Relaxed crystal structures

CdGaF5 (Immm), relaxed in r2SCAN:
{"group": "Immm", "cell": {"a": 3.786, "b": 6.456, "c": 7.989}, "sites": [["Cd", "2a", 0, 0, 0], ["Ga", "2c", 0.5, 0.5, 0], ["F", "2d", 0.5, 0, 0.5], ["F", "4h", 0, 0.2945, 0.5], ["F", "4i", 0, 0, 0.2681]]}

CdFeF5 (C2/c), relaxed in r2SCAN:
{"group": "C2/c", "cell": {"a": 8.911, "b": 6.442, "c": 7.605, "beta": 115.23}, "sites": [["Cd", "4e", 0, 0.5431, 0.25], ["Fe", "4a", 0, 0, 0], ["F", "4e", 0, 0.9253, 0.25], ["F", "8f", 0.02, 0.7029, 0.9748], ["F", "8f", 0.7672, 0.9678, 0.8781]]}

AgAuF5 (C2/c), relaxed in r2SCAN:
{"group": "C2/c", "cell": {"a": 8.871, "b": 7.986, "c": 8.006, "beta": 126.04}, "sites": [["Ag", "4a", 0, 0, 0], ["Au", "4b", 0, 0.5, 0], ["F", "4e", 0, 0.0442, 0.25], ["F", "8f", 0.3169, 0.9619, 0.2062], ["F", "8f", 0.0336, 0.2713, 0.949]]}

Pd(BF4)F (P4/n), relaxed in r2SCAN:
{"group": "P4/n", "origin": 2, "cell": {"a": 6.497, "c": 4.144}, "sites": [["Pd", "2c", 0.25, 0.25, 0.1831], ["B", "2a", 0.25, 0.75, 0], ["F", "2c", 0.25, 0.25, 0.6834], ["F", "8g", 0.3183, 0.5878, 0.196]]}

Pt(BF4)F (P4/n), relaxed in r2SCAN:
{"group": "P4/n", "origin": 2, "cell": {"a": 6.589, "c": 4.159}, "sites": [["Pt", "2c", 0.25, 0.25, 0.1783], ["B", "2a", 0.25, 0.75, 0], ["F", "2c", 0.25, 0.25, 0.6782], ["F", "8g", 0.3275, 0.5943, 0.1947]]}

Au(BF4)F (P4/n), relaxed in r2SCAN:
{"group": "P4/n", "origin": 2, "cell": {"a": 6.696, "c": 4.079}, "sites": [["Au", "2c", 0.25, 0.25, 0.1647], ["B", "2a", 0.25, 0.75, 0], ["F", "2c", 0.25, 0.25, 0.6648], ["F", "8g", 0.3368, 0.6016, 0.1967]]}

AgAuF5 (Imma), relaxed in r2SCAN:
{"group": "Imma", "cell": {"a": 12.27, "b": 7.596, "c": 5.638}, "sites": [["Ag", "4a", 0, 0, 0], ["Au", "4c", 0.25, 0.25, 0.25], ["F", "4e", 0, 0.25, 0.8736], ["F", "16j", 0.14, 0.0682, 0.2536]]}

CaFeF5 (C2/c), relaxed in r2SCAN:
{"group": "C2/c", "cell": {"a": 9.023, "b": 6.479, "c": 7.641, "beta": 115.16}, "sites": [["Ca", "4e", 0, 0.5453, 0.25], ["Fe", "4a", 0, 0, 0], ["F", "4e", 0, 0.9228, 0.25], ["F", "8f", 0.0128, 0.7034, 0.9708], ["F", "8f", 0.7702, 0.9777, 0.8811]]}
